Relaxed crystal structures

Ba3SrCuO5 (Imm2), relaxed in r2SCAN:
{"group": "Imm2", "cell": {"a": 3.765, "b": 3.998, "c": 23.912}, "sites": [["Cu", "2a", 0, 0, 0], ["O", "2b", 0, 0.5, 0.9978], ["O", "2a", 0, 0, 0.0818], ["Ba", "2a", 0, 0, 0.1959], ["O", "2a", 0, 0, 0.315], ["Sr", "2a", 0, 0, 0.4231], ["Ba", "2a", 0, 0, 0.5795], ["O", "2a", 0, 0, 0.6958], ["Ba", "2a", 0, 0, 0.812], ["O", "2a", 0, 0, 0.92]]}
